Relaxed structures from a DFT study of these cases:
- tricarbonyl(trimethylenemethane)ruthenium adsorbed on a full inhibitor layer of butanethiol (bound by BuSH + OH* → C4H9S* + H2O; 3.8 per nm²) on a disordered RuO2 layer on Ru(0001), with 3.8 OH per nm² (a model of ruthenium's native oxide)
- the reaction [C4H9S]* + Ru(tmm)(CO)3 → [C4H9S]Ru(tmm)(CO)2* + CO (Ru(tmm)(CO)3 = tricarbonyl(trimethylenemethane)ruthenium) at a full inhibitor layer of butanethiol (bound by BuSH + OH* → C4H9S* + H2O; 3.8 per nm²) on a disordered RuO2 layer on Ru(0001), with 3.8 OH per nm² (a model of ruthenium's native oxide)
- the reaction Ru(tmm)(CO)3 → Ru(tmm)(CO)2* + CO (Ru(tmm)(CO)3 = tricarbonyl(trimethylenemethane)ruthenium) at a full inhibitor layer of butanethiol (bound by BuSH + OH* → C4H9S* + H2O; 3.8 per nm²) on a disordered RuO2 layer on Ru(0001), with 3.8 OH per nm² (a model of ruthenium's native oxide)
- tricarbonyl(trimethylenemethane)ruthenium adsorbed on a full inhibitor layer of butanethiol (bound by BuSH + OH* → C4H9S* + H2O; 3.8 per nm²), less one molecule per cell, on a disordered RuO2 layer on Ru(0001), with 3.8 OH per nm² (a model of ruthenium's native oxide)
- the reaction O-H* + Ru(tmm)(CO)3 → O-Ru(CO)3(tmm·H)* (Ru(tmm)(CO)3 = tricarbonyl(trimethylenemethane)ruthenium) at a full inhibitor layer of butanethiol (bound by BuSH + OH* → C4H9S* + H2O; 3.8 per nm²), less one molecule per cell, on a disordered RuO2 layer on Ru(0001), with 3.8 OH per nm² (a model of ruthenium's native oxide)
- the reaction [C4H9S]* + Ru(tmm)(CO)3 → [C4H9S]Ru(tmm)(CO)2* + CO (Ru(tmm)(CO)3 = tricarbonyl(trimethylenemethane)ruthenium) at a full inhibitor layer of butanethiol (bound by BuSH + OH* → C4H9S* + H2O; 3.8 per nm²), less one molecule per cell, on a disordered RuO2 layer on Ru(0001), with 3.8 OH per nm² (a model of ruthenium's native oxide)
- the reaction Ru(tmm)(CO)3 → Ru(tmm)(CO)2* + CO (Ru(tmm)(CO)3 = tricarbonyl(trimethylenemethane)ruthenium) at a full inhibitor layer of butanethiol (bound by BuSH + OH* → C4H9S* + H2O; 3.8 per nm²), less one molecule per cell, on a disordered RuO2 layer on Ru(0001), with 3.8 OH per nm² (a model of ruthenium's native oxide)

They can include metastable forms and reference structures, such as a clean host or a free molecule. Learned potentials proposed many of the starting structures, and made any amorphous part.

A slab (C31H60O32Ru92S6, net moment 1.9 μB), relaxed in r2SCAN+rVV10 with the first 25 atoms held:
221
Lattice="13.485 0 0 -6.7425 11.6784 0 0 0 30" pbc="T T F"
Ru 1.348 0.779 6
Ru 4.045 0.779 6
Ru 6.742 0.779 6
Ru 9.439 0.779 6
Ru 12.136 0.779 6
Ru 0 3.114 6
Ru 2.697 3.114 6
Ru 5.394 3.114 6
Ru 8.091 3.114 6
Ru 10.788 3.114 6
Ru -1.349 5.45 6
Ru 1.348 5.45 6
Ru 4.045 5.45 6
Ru 6.742 5.45 6
Ru 9.439 5.45 6
Ru -2.697 7.786 6
Ru 0 7.786 6
Ru 2.697 7.786 6
Ru 5.394 7.786 6
Ru 8.091 7.786 6
Ru -4.046 10.121 6
Ru -1.349 10.121 6
Ru 1.348 10.121 6
Ru 4.045 10.121 6
Ru 6.742 10.121 6
Ru 5.388 1.558 8.035
Ru 1.345 3.901 8.03
Ru 6.74 3.871 8.038
Ru 9.422 3.872 8.023
Ru -2.672 6.23 8.01
Ru -0.014 6.244 8.032
Ru 5.391 6.23 8.048
Ru 8.083 6.252 8.023
Ru -4.046 8.551 8.039
Ru -1.342 8.572 8.045
Ru 1.355 8.569 8.034
Ru 6.745 8.562 8.024
Ru -5.372 10.92 8.042
Ru -2.707 10.891 8.042
Ru 0.006 1.539 8.062
Ru 8.092 1.537 8.083
Ru 10.777 1.53 8.09
Ru 2.682 1.562 8.079
Ru -1.362 3.894 8.052
Ru 4.042 3.899 8.06
Ru 2.724 6.239 8.054
Ru 4.07 8.593 8.083
Ru -0.011 10.9 8.072
Ru 2.712 10.887 8.099
Ru 5.387 10.913 8.064
Ru 6.77 5.402 10.049
Ru 9.435 5.435 9.985
Ru 1.341 5.521 10.04
Ru 6.827 10.212 10.044
Ru 6.665 0.763 10.143
Ru 8.114 3.041 10.126
Ru 5.374 3.092 10.109
Ru 10.739 3.091 10.073
Ru -0.025 3.174 10.064
Ru 2.601 3.159 10.147
Ru -2.694 7.73 10.074
Ru -0.013 7.792 10.112
Ru 2.762 7.793 10.118
Ru 8.158 7.783 10.141
Ru 1.242 10.024 10.145
Ru -3.987 10.056 10.112
Ru 1.314 0.828 10.186
Ru 12.171 0.839 10.182
Ru 4.044 0.871 10.156
Ru 9.407 0.854 10.248
Ru -1.299 5.45 10.177
Ru 4.087 5.474 10.151
Ru 5.411 7.709 10.165
Ru -1.318 10.118 10.168
Ru 4.243 10.073 10.287
O 2.578 10.731 11.407
O -0.657 4.22 11.722
O -2.756 9.814 11.836
O 8.795 2.134 11.881
O 9.465 5.11 11.863
O 6.794 5.117 11.983
O 1.211 5.954 12.039
O 6.507 0.605 12.102
O 12.075 1.175 12.137
O 4.042 1.36 12.051
O 2.227 3.405 12.106
O 5.54 7.511 12.136
O 2.947 7.932 12.093
O 1.34 0.999 12.233
O 8.408 7.617 12.2
Ru 6.821 8.955 12.228
O 5.089 10.011 12.207
Ru 4.118 3.305 12.347
O 4.125 5.327 12.344
Ru 6.545 11.397 12.412
Ru -3.877 11.509 12.358
Ru -0.265 7.368 12.622
Ru -3.009 7.936 12.623
Ru -2.2 5.393 12.668
Ru 1.647 9.311 12.653
Ru -0.857 10.449 12.804
Ru 7.026 2.342 12.894
O -5.362 10.241 12.889
O 10.866 3.54 13.159
Ru 0.827 4.408 13.183
Ru 8.188 5.787 13.154
Ru 5.76 6.082 13.376
Ru 2.644 6.396 13.364
O -1.411 8.599 13.518
O 5.454 3.165 13.601
O -0.601 5.734 13.748
O 8.072 3.935 13.806
O -3.425 6.4 13.805
O 1.218 7.778 13.827
O 0.683 10.426 13.804
Ru 11.82 2.007 14.009
Ru 9.401 2.487 13.975
O -0.04 2.969 14.019
O 10.289 0.809 14.08
S -2.515 11.356 14.282
H 4.465 10.335 14.457
O 7.202 6.572 14.572
H -3.66 9.263 14.615
S 13.056 0.115 14.777
S 4.337 7.282 14.787
S 7.506 1.43 14.943
S 2.35 4.638 14.882
H -2.134 4.963 15.287
C -3.132 9.96 15.28
C 5.123 10.521 15.306
H 5.727 9.621 15.456
H 2.433 10.96 15.556
H -2.258 9.438 15.675
H 6.863 3.579 15.805
H -0.154 6.304 15.786
H 4.795 2.212 15.911
H -4.851 11.064 15.939
S 10.658 2.76 15.95
H 8.872 5.023 15.992
C 6.887 2.569 16.219
C -2.532 4.538 16.204
H 1.305 7.163 16.179
H 8.258 8.599 16.277
H 2.778 9.405 16.269
C 1.444 5.026 16.427
H 4.24 5.474 16.392
C 4.611 6.5 16.42
C -4.08 10.419 16.371
C 2.856 10.483 16.442
H 0.775 4.165 16.538
H -3.616 6.338 16.547
C 0.673 6.329 16.498
H 5.701 6.459 16.498
C 4.32 10.898 16.552
H 11.098 0.301 16.708
C 5.527 2.109 16.718
C 9.699 5.263 16.669
H 5.568 1.042 16.968
H 7.636 2.533 17.019
H -1.742 4.583 16.962
C -4.746 9.219 17.044
H -3.538 11.019 17.112
H 2.193 4.961 17.224
H -1.665 7.598 17.29
H 2.956 7.456 17.43
H 4.774 10.458 17.447
H -3.98 8.59 17.513
H 0.994 10.682 17.54
H 2.946 2.567 17.61
C 4.029 7.299 17.574
H 4.486 8.294 17.581
H -0.296 8.677 17.55
H 6.945 10.272 17.613
H 5.052 3.962 17.7
C 2.059 10.882 17.674
H -0.033 2.61 17.81
H 7.17 5.147 17.841
H 8.917 0.274 17.876
C 5.066 2.894 17.939
C 0.145 6.588 17.906
C -0.798 7.784 17.931
H 0.409 0.84 17.991
C 9.304 4.96 18.108
C 7.712 9.651 18.081
H 9.271 3.875 18.263
H -0.376 5.697 18.28
H 7.965 6.65 18.298
C -0.131 1.694 18.38
C 3.687 2.451 18.407
C 7.959 5.57 18.467
H 7.211 8.796 18.543
H 0.982 6.747 18.595
H 2.396 10.342 18.565
H 3.694 1.397 18.695
H 5.793 2.775 18.751
H 10.08 5.341 18.783
C 4.263 6.627 18.924
H -1.158 8 18.939
H -5.306 10.235 18.878
H 3.739 5.665 18.951
H 5.328 6.4 19.039
C 12.156 1.487 19.13
H -1.803 3.601 19.176
H 3.352 3.028 19.27
H 7.693 5.39 19.51
H 5.918 11.118 19.644
C 11.604 2.668 19.718
C 12.152 0.336 19.977
H 2.728 7.733 19.985
C 3.791 7.501 20.078
H 4.336 8.449 20.095
H 10.755 2.577 20.385
O 1.485 4.686 20.508
Ru 0.059 1.984 20.6
C 0.96 3.669 20.557
H 11.318 0.19 20.653
C 1.608 0.891 20.861
O 2.518 0.21 20.998
H 3.94 7.009 21.041
C -0.479 2.058 22.435
O -0.836 2.093 23.522

A slab (C31H60O32Ru92S6, net moment 2.9 μB), relaxed in r2SCAN+rVV10 with the first 25 atoms held:
221
Lattice="13.485 0 0 -6.7425 11.6784 0 0 0 30" pbc="T T F"
Ru 1.348 0.779 6
Ru 4.045 0.779 6
Ru 6.742 0.779 6
Ru 9.439 0.779 6
Ru 12.136 0.779 6
Ru 0 3.114 6
Ru 2.697 3.114 6
Ru 5.394 3.114 6
Ru 8.091 3.114 6
Ru 10.788 3.114 6
Ru -1.349 5.45 6
Ru 1.348 5.45 6
Ru 4.045 5.45 6
Ru 6.742 5.45 6
Ru 9.439 5.45 6
Ru -2.697 7.786 6
Ru 0 7.786 6
Ru 2.697 7.786 6
Ru 5.394 7.786 6
Ru 8.091 7.786 6
Ru -4.046 10.121 6
Ru -1.349 10.121 6
Ru 1.348 10.121 6
Ru 4.045 10.121 6
Ru 6.742 10.121 6
Ru 5.387 1.559 8.041
Ru 1.347 3.9 8.029
Ru 6.738 3.869 8.031
Ru 9.42 3.87 8.023
Ru -2.67 6.231 8.007
Ru -0.013 6.245 8.032
Ru 5.389 6.236 8.046
Ru 8.087 6.253 8.017
Ru -4.045 8.553 8.039
Ru -1.341 8.571 8.046
Ru 1.357 8.568 8.036
Ru 6.742 8.56 8.023
Ru -5.371 10.92 8.041
Ru -2.707 10.893 8.044
Ru 0.005 1.539 8.06
Ru 8.092 1.535 8.084
Ru 10.775 1.529 8.091
Ru 2.682 1.564 8.078
Ru -1.361 3.893 8.051
Ru 4.041 3.9 8.065
Ru 2.722 6.24 8.052
Ru 4.074 8.59 8.09
Ru -0.011 10.899 8.075
Ru 2.712 10.888 8.098
Ru 5.386 10.911 8.064
Ru 6.775 5.402 10.027
Ru 9.441 5.436 9.977
Ru 1.342 5.517 10.039
Ru 6.829 10.204 10.041
Ru 6.665 0.763 10.149
Ru 8.102 3.032 10.131
Ru 5.388 3.092 10.116
Ru 10.739 3.09 10.073
Ru -0.024 3.171 10.064
Ru 2.604 3.166 10.149
Ru 4.085 5.473 10.145
Ru -2.694 7.731 10.073
Ru -0.013 7.793 10.116
Ru 2.765 7.788 10.122
Ru 8.161 7.781 10.135
Ru 1.243 10.025 10.146
Ru -3.983 10.056 10.112
Ru 1.313 0.827 10.179
Ru 12.169 0.835 10.179
Ru 4.04 0.872 10.154
Ru -1.298 5.448 10.173
Ru 5.415 7.702 10.192
Ru -1.32 10.114 10.168
Ru 9.403 0.854 10.253
Ru 4.244 10.066 10.287
O 2.583 10.727 11.406
O -0.67 4.214 11.714
O -2.777 9.835 11.843
O 8.749 2.142 11.898
O 6.845 5.078 11.948
O 9.488 5.116 11.853
O 1.197 5.938 12.036
O 6.476 0.651 12.107
O 12.043 1.146 12.134
O 4.033 1.358 12.061
O 2.255 3.372 12.115
O 2.953 7.91 12.098
O 1.321 0.983 12.226
O 5.587 7.471 12.176
O 8.422 7.622 12.189
Ru 6.827 8.944 12.225
O 5.084 9.984 12.203
O 4.097 5.305 12.313
Ru 4.148 3.279 12.38
Ru 6.529 11.379 12.411
Ru -3.882 11.521 12.374
Ru -0.27 7.363 12.625
Ru -2.999 7.949 12.623
Ru 1.651 9.295 12.647
Ru -2.193 5.395 12.668
Ru -0.846 10.491 12.817
Ru 6.966 2.452 12.876
O -5.369 10.235 12.893
Ru 8.199 5.795 13.14
O 10.868 3.539 13.166
Ru 0.82 4.392 13.184
Ru 5.746 5.952 13.344
Ru 2.626 6.37 13.363
O -1.403 8.621 13.511
O 5.495 3.506 13.645
O 8.095 3.951 13.789
O -0.597 5.719 13.755
O -3.42 6.411 13.798
O 1.217 7.768 13.828
O 0.696 10.427 13.794
Ru 11.805 1.988 14.001
Ru 9.399 2.491 13.97
O -0.044 2.931 13.993
O 10.258 0.804 14.097
S -2.507 11.391 14.294
H 4.378 10.329 14.447
O 7.19 6.545 14.532
H -3.659 9.307 14.647
S 13.011 0.065 14.755
S 4.355 7.171 14.777
S 7.444 1.48 14.901
S 2.297 4.642 14.906
H -2.038 4.925 15.307
C -3.13 10.01 15.305
C 5.065 10.484 15.278
H 5.651 9.569 15.396
H 2.402 11.014 15.618
H -2.262 9.491 15.715
H 6.997 3.642 15.848
H -0.193 6.397 15.779
S 10.66 2.749 15.949
H -4.81 11.193 15.932
H 8.964 5.108 15.989
H 4.806 2.548 16.07
C 6.949 2.619 16.229
C -2.467 4.514 16.218
H 1.29 7.221 16.156
H 8.13 8.784 16.259
H 2.704 9.437 16.307
C 1.372 5.082 16.429
H 4.225 5.38 16.412
C 4.609 6.402 16.417
C -4.081 10.511 16.377
H 0.682 4.241 16.549
C 0.638 6.408 16.485
H 5.699 6.351 16.495
C 2.83 10.51 16.487
H -3.46 6.363 16.564
C 4.314 10.857 16.559
H 11.147 0.254 16.744
C 9.796 5.297 16.674
C 5.582 2.272 16.793
H 5.503 1.188 16.936
H 7.725 2.495 16.994
H -1.688 4.517 16.988
C -4.821 9.349 17.034
O 0.923 1.774 17.121
H -3.526 11.085 17.129
H 2.114 5.012 17.233
H -1.667 7.751 17.301
H 2.965 7.399 17.403
H 4.776 10.361 17.419
C 4.037 7.241 17.548
H 4.499 8.233 17.516
H -4.097 8.654 17.474
H -0.257 8.789 17.493
H 1.013 10.77 17.65
H 6.999 10.568 17.677
C 2.089 10.929 17.748
H 7.29 5.461 17.814
C 0.125 6.696 17.893
C -0.777 7.924 17.912
H 8.992 0.315 17.951
H 3.19 3.082 18.006
H 5.486 4.052 18.002
C 5.346 2.973 18.126
C 9.376 5.004 18.107
C 7.686 9.83 18.098
C 0.634 1.849 18.224
H 9.229 3.925 18.237
H -0.424 5.827 18.278
H 8.233 6.821 18.412
C 8.102 5.74 18.49
H 7.09 9.008 18.503
H 0.971 6.835 18.576
H 2.434 10.372 18.625
C 3.959 2.698 18.682
H 3.788 1.624 18.791
H 11.104 2.369 18.81
H 6.11 2.648 18.842
H 10.191 5.285 18.784
C 4.274 6.621 18.921
H -1.102 8.178 18.923
H -5.275 10.307 18.931
H 3.757 5.657 18.983
H 5.341 6.407 19.045
H 11.767 0.037 19.184
H 7.786 5.507 19.509
H 3.815 3.161 19.66
C 11.5 2.613 19.79
H 2.73 7.749 19.946
C 3.797 7.534 20.043
H 4.33 8.489 20.018
Ru 0.156 1.999 20.072
C 12.151 0.322 20.155
H 11.275 3.603 20.165
C 0.924 3.728 20.331
O 1.38 4.765 20.508
C 11.715 1.556 20.729
C 1.636 1.004 20.751
H 5.702 11.191 20.813
H 3.957 7.082 21.023
O 2.495 0.378 21.177
C -1.098 1.941 21.931
H -1.301 2.918 22.351
H 12.68 1.171 22.634

A slab (C24H54O29Ru91S6, net moment 3.1 μB), relaxed in r2SCAN+rVV10 with the first 25 atoms held:
204
Lattice="13.485 0 0 -6.7425 11.6784 0 0 0 30" pbc="T T F"
Ru 1.348 0.779 6
Ru 4.045 0.779 6
Ru 6.742 0.779 6
Ru 9.439 0.779 6
Ru 12.136 0.779 6
Ru 0 3.114 6
Ru 2.697 3.114 6
Ru 5.394 3.114 6
Ru 8.091 3.114 6
Ru 10.788 3.114 6
Ru -1.349 5.45 6
Ru 1.348 5.45 6
Ru 4.045 5.45 6
Ru 6.742 5.45 6
Ru 9.439 5.45 6
Ru -2.697 7.786 6
Ru 0 7.786 6
Ru 2.697 7.786 6
Ru 5.394 7.786 6
Ru 8.091 7.786 6
Ru -4.046 10.121 6
Ru -1.349 10.121 6
Ru 1.348 10.121 6
Ru 4.045 10.121 6
Ru 6.742 10.121 6
Ru 5.389 1.559 8.035
Ru 1.344 3.902 8.03
Ru 6.741 3.871 8.039
Ru 9.422 3.872 8.023
Ru -2.673 6.229 8.01
Ru -0.015 6.245 8.033
Ru 5.392 6.23 8.048
Ru 8.083 6.251 8.024
Ru -4.047 8.55 8.041
Ru -1.344 8.572 8.046
Ru 1.354 8.568 8.035
Ru 6.745 8.562 8.023
Ru -5.371 10.92 8.04
Ru -2.707 10.892 8.042
Ru 0.005 1.541 8.061
Ru 8.092 1.537 8.084
Ru 10.777 1.528 8.089
Ru 2.683 1.564 8.076
Ru -1.361 3.894 8.052
Ru 4.044 3.899 8.059
Ru 2.723 6.239 8.053
Ru 4.07 8.593 8.082
Ru -0.011 10.9 8.073
Ru 2.713 10.888 8.099
Ru 5.388 10.912 8.065
Ru 9.434 5.434 9.987
Ru 1.34 5.522 10.039
Ru 6.83 10.213 10.045
Ru 6.666 0.763 10.143
Ru 4.046 0.871 10.147
Ru 8.116 3.04 10.129
Ru 5.373 3.093 10.11
Ru 10.74 3.09 10.071
Ru -0.024 3.174 10.065
Ru 2.605 3.162 10.144
Ru 6.77 5.401 10.051
Ru 4.087 5.473 10.149
Ru -2.696 7.729 10.077
Ru -0.017 7.793 10.114
Ru 2.762 7.793 10.116
Ru 8.156 7.781 10.143
Ru 1.242 10.024 10.145
Ru -3.984 10.052 10.112
Ru 1.315 0.829 10.177
Ru 12.172 0.839 10.181
Ru 9.408 0.854 10.248
Ru -1.299 5.452 10.175
Ru 5.409 7.708 10.163
Ru -1.318 10.12 10.163
Ru 4.244 10.072 10.288
O 2.58 10.731 11.406
O -0.67 4.228 11.72
O -2.78 9.818 11.848
O 8.801 2.13 11.886
O 9.469 5.108 11.867
O 4.033 1.359 12.042
O 6.79 5.112 11.986
O 1.205 5.962 12.037
O 6.502 0.598 12.103
O 12.069 1.171 12.137
O 2.23 3.409 12.099
O 5.537 7.507 12.131
O 2.945 7.933 12.09
O 1.338 0.992 12.22
O 8.404 7.612 12.202
Ru 6.817 8.952 12.229
O 5.085 10.006 12.217
O 4.122 5.323 12.341
Ru 4.121 3.301 12.353
Ru 6.537 11.39 12.412
Ru -3.875 11.514 12.366
Ru -0.274 7.373 12.633
Ru -3.018 7.938 12.63
Ru -2.199 5.401 12.676
Ru 1.648 9.314 12.652
Ru -0.86 10.45 12.816
Ru 7.029 2.335 12.896
O -5.365 10.238 12.889
O 10.866 3.552 13.184
Ru 0.826 4.411 13.173
Ru 8.186 5.781 13.156
Ru 5.757 6.084 13.376
Ru 2.644 6.398 13.359
O -1.426 8.604 13.534
O 5.451 3.143 13.608
O 8.069 3.926 13.81
O -0.597 5.736 13.761
O -3.431 6.403 13.812
O 1.219 7.781 13.825
O 0.679 10.416 13.81
Ru 11.824 2.012 14.01
Ru 9.408 2.485 13.987
O -0.035 2.971 14.002
O 10.3 0.806 14.105
S -2.507 11.381 14.282
O 7.199 6.567 14.574
H 4.48 10.383 14.64
H -3.69 9.319 14.738
S 13.108 0.15 14.762
S 4.335 7.295 14.785
S 7.51 1.422 14.948
S 2.346 4.624 14.87
H -2.109 4.969 15.325
C -3.132 10.039 15.349
C 5.231 10.566 15.409
H 5.838 9.661 15.503
H 6.844 3.565 15.806
H -0.024 6.497 15.812
H -2.255 9.529 15.751
H 4.8 2.145 15.912
H -4.825 11.203 15.939
H 2.654 11.265 15.872
S 10.674 2.757 15.959
H 8.877 4.997 15.994
C 6.88 2.557 16.225
C -2.525 4.534 16.231
H 1.551 7.135 16.169
C 1.414 5.009 16.401
H 4.146 5.511 16.406
C 4.599 6.502 16.416
C -4.036 10.623 16.423
H 0.657 4.219 16.451
C 0.815 6.399 16.503
H 5.684 6.375 16.469
H -3.632 6.324 16.557
H 2.86 9.689 16.589
C 5.524 2.088 16.73
C 9.693 5.248 16.679
H 8.309 8.811 16.681
C 3.076 10.752 16.739
C 4.585 10.981 16.737
H 11.513 0.364 16.925
H 5.587 1.031 17.019
H 7.632 2.533 17.022
H -1.753 4.572 17.007
H -3.462 11.324 17.04
H 2.128 4.832 17.213
H -0.654 8.539 17.296
C -4.661 9.547 17.312
H 3.056 7.609 17.443
H 2.935 2.462 17.568
H 4.983 3.964 17.621
C 4.109 7.348 17.578
H -2.93 8.264 17.635
H 4.661 8.293 17.59
H 5.059 10.447 17.569
H 7.148 5.022 17.843
C 5.028 2.91 17.913
C 0.372 6.737 17.924
H 0.966 8.815 17.914
H -5.432 10.021 17.928
H 1.328 11.162 17.961
C 2.415 11.259 18.012
C 9.289 4.943 18.115
C 0.061 8.221 18.059
H 9.393 0.638 18.169
H -0.504 6.138 18.197
H 7.868 6.577 18.237
C -3.649 8.849 18.212
H 9.29 3.858 18.279
C 3.657 2.449 18.389
C 7.916 5.506 18.45
H 1.161 6.46 18.635
H 5.751 2.855 18.735
H 3.7 1.425 18.77
H 10.044 5.353 18.797
H -3.082 9.579 18.797
H 3.691 5.719 18.922
C 4.276 6.646 18.922
H -4.135 8.168 18.913
H 2.759 10.71 18.894
H -0.354 8.467 19.038
H 5.32 6.347 19.055
H 3.272 3.084 19.191
H 7.657 5.355 19.5
H 2.793 7.838 19.963
C 3.837 7.535 20.078
H 4.439 8.446 20.117
H 3.935 7.026 21.038

A slab (C24H54O29Ru91S6, net moment 1.9 μB), relaxed in r2SCAN+rVV10 with the first 25 atoms held:
204
Lattice="13.485 0 0 -6.7425 11.6784 0 0 0 30" pbc="T T F"
Ru 1.348 0.779 6
Ru 4.045 0.779 6
Ru 6.742 0.779 6
Ru 9.439 0.779 6
Ru 12.136 0.779 6
Ru 0 3.114 6
Ru 2.697 3.114 6
Ru 5.394 3.114 6
Ru 8.091 3.114 6
Ru 10.788 3.114 6
Ru -1.349 5.45 6
Ru 1.348 5.45 6
Ru 4.045 5.45 6
Ru 6.742 5.45 6
Ru 9.439 5.45 6
Ru -2.697 7.786 6
Ru 0 7.786 6
Ru 2.697 7.786 6
Ru 5.394 7.786 6
Ru 8.091 7.786 6
Ru -4.046 10.121 6
Ru -1.349 10.121 6
Ru 1.348 10.121 6
Ru 4.045 10.121 6
Ru 6.742 10.121 6
Ru 5.388 1.558 8.034
Ru 1.344 3.901 8.03
Ru 6.74 3.87 8.038
Ru 9.422 3.872 8.023
Ru -2.672 6.229 8.01
Ru -0.015 6.244 8.032
Ru 5.391 6.23 8.048
Ru 8.083 6.252 8.023
Ru -4.046 8.55 8.039
Ru -1.343 8.572 8.045
Ru 1.355 8.568 8.035
Ru 6.745 8.561 8.024
Ru -5.372 10.92 8.042
Ru -2.707 10.891 8.042
Ru 0.006 1.54 8.061
Ru 8.092 1.537 8.083
Ru 10.777 1.53 8.09
Ru 2.682 1.563 8.079
Ru -1.361 3.894 8.052
Ru 4.042 3.898 8.06
Ru 2.723 6.239 8.054
Ru 4.07 8.593 8.083
Ru -0.011 10.9 8.072
Ru 2.712 10.888 8.099
Ru 5.388 10.913 8.064
Ru 6.77 5.402 10.049
Ru 9.434 5.435 9.985
Ru 1.34 5.522 10.04
Ru 6.827 10.213 10.044
Ru 6.665 0.763 10.143
Ru 8.114 3.041 10.126
Ru 5.374 3.092 10.109
Ru 10.74 3.091 10.073
Ru -0.025 3.174 10.064
Ru 2.602 3.159 10.147
Ru -2.695 7.73 10.075
Ru -0.012 7.793 10.113
Ru 2.762 7.792 10.118
Ru 8.158 7.782 10.142
Ru 1.242 10.024 10.145
Ru -3.987 10.056 10.111
Ru 1.313 0.828 10.185
Ru 12.171 0.838 10.18
Ru 4.044 0.871 10.156
Ru 9.406 0.854 10.248
Ru -1.298 5.45 10.178
Ru 4.087 5.474 10.15
Ru 5.411 7.709 10.164
Ru -1.318 10.117 10.167
Ru 4.244 10.072 10.287
O 2.578 10.731 11.406
O -0.658 4.221 11.721
O -2.756 9.813 11.836
O 8.792 2.133 11.883
O 9.464 5.109 11.864
O 4.041 1.361 12.049
O 6.795 5.114 11.983
O 1.209 5.955 12.04
O 6.507 0.603 12.102
O 12.072 1.172 12.135
O 2.226 3.406 12.105
O 5.541 7.51 12.134
O 2.946 7.93 12.093
O 1.339 0.999 12.231
O 8.407 7.615 12.2
Ru 6.821 8.955 12.227
O 5.089 10.01 12.207
Ru 4.117 3.305 12.346
O 4.124 5.327 12.343
Ru 6.544 11.396 12.412
Ru -3.877 11.509 12.355
Ru -0.267 7.368 12.624
Ru -3.012 7.935 12.625
Ru -2.201 5.391 12.669
Ru 1.647 9.311 12.652
Ru -0.858 10.446 12.804
Ru 7.027 2.339 12.897
O -5.361 10.241 12.886
O 10.863 3.534 13.151
Ru 0.826 4.408 13.183
Ru 8.188 5.784 13.155
Ru 5.76 6.081 13.373
Ru 2.643 6.395 13.364
O -1.415 8.598 13.521
O 5.455 3.166 13.6
O -0.603 5.734 13.749
O 8.071 3.933 13.809
O -3.427 6.398 13.806
O 1.218 7.778 13.828
O 0.681 10.425 13.803
Ru 11.821 2.005 14.005
Ru 9.4 2.485 13.977
O -0.043 2.97 14.013
O 10.289 0.806 14.079
S -2.51 11.36 14.276
H 4.482 10.327 14.47
O 7.201 6.571 14.571
H -3.715 9.304 14.632
S 13.063 0.119 14.779
S 4.339 7.285 14.781
S 7.503 1.431 14.949
S 2.35 4.634 14.882
H -2.14 4.969 15.291
C -3.147 9.981 15.285
C 5.137 10.522 15.318
H 5.747 9.628 15.476
H 2.455 10.955 15.536
H -2.284 9.43 15.663
H 6.853 3.581 15.808
H -0.154 6.275 15.791
H 4.792 2.2 15.908
S 10.664 2.759 15.947
H 8.878 5.026 16.029
H -4.778 11.195 15.983
C 6.879 2.571 16.224
C -2.524 4.535 16.21
H 1.298 7.153 16.158
H 8.127 8.785 16.296
H 2.794 9.401 16.254
C 1.46 5.023 16.437
H 4.254 5.48 16.387
C 4.621 6.507 16.413
C -4.05 10.489 16.395
C 2.864 10.48 16.429
C 0.676 6.319 16.496
H 5.711 6.471 16.488
H 0.809 4.152 16.58
H -3.602 6.329 16.596
C 4.326 10.899 16.561
H 11.1 0.302 16.716
C 5.518 2.11 16.721
C 9.713 5.252 16.7
H 5.564 1.046 16.982
H 7.627 2.539 17.024
H -1.726 4.571 16.959
C -4.797 9.336 17.062
H -3.456 11.037 17.134
H 2.227 4.986 17.218
H -1.667 7.585 17.277
H 2.962 7.444 17.434
H -4.075 8.624 17.48
H -0.303 8.678 17.492
H 4.775 10.456 17.457
H 0.979 10.66 17.485
H 2.937 2.535 17.563
C 4.039 7.307 17.566
H 4.479 8.309 17.558
C 2.039 10.872 17.644
H 5.028 3.971 17.675
H 8.879 0.265 17.846
H 7.049 10.567 17.751
C 5.041 2.907 17.929
H 7.206 5.178 17.907
C 0.153 6.602 17.901
C -0.795 7.793 17.904
C 9.338 4.923 18.139
C 7.745 9.826 18.152
H 9.279 3.836 18.266
H -0.362 5.717 18.295
C 3.656 2.466 18.384
H 8.047 6.644 18.405
C 8.015 5.559 18.536
H 2.361 10.338 18.544
H 0.995 6.785 18.581
H 7.157 9.007 18.576
H 3.668 1.426 18.72
H 5.759 2.802 18.751
H 10.138 5.264 18.807
C 4.303 6.656 18.92
H -1.148 8.036 18.908
H 3.799 5.683 18.964
H 5.374 6.449 19.022
H -5.19 10.3 18.968
H 3.287 3.077 19.212
H 7.757 5.351 19.577
H 2.767 7.751 19.991
C 3.835 7.536 20.071
H 4.363 8.493 20.065
H 4.01 7.062 21.038
